Relaxed crystal structures

InTeI (R3m), relaxed in r2SCAN+rVV10:
{"group": "R3m", "cell": {"a": 4.362, "c": 21.528}, "sites": [["Te", "3a", 0, 0, 0], ["In", "3a", 0, 0, 0.394], ["I", "3a", 0, 0, 0.5182]]}

In3Te4I (Cm), relaxed in r2SCAN+rVV10:
{"group": "Cm", "cell": {"a": 14.587, "b": 4.374, "c": 10.713, "beta": 119.6}, "sites": [["In", "2a", 0.2, 0, 0.8], ["In", "2a", 0.3928, 0, 0.6145], ["In", "2a", 0.7984, 0, 0.2166], ["I", "2a", 0.5977, 0, 0.1647], ["Te", "2a", 0.1838, 0, 0.5353], ["Te", "2a", 0.8235, 0, 0.972], ["Te", "2a", 0.4269, 0, 0.3752], ["Te", "2a", 0.0049, 0, 0.7961]]}

InTeI (P63mc), relaxed in r2SCAN+rVV10:
{"group": "P6_3mc", "cell": {"a": 4.357, "c": 14.488}, "sites": [["Te", "2b", "1/3", "2/3", 0], ["In", "2a", 0, 0, 0.0906], ["I", "2a", 0, 0, 0.2749]]}
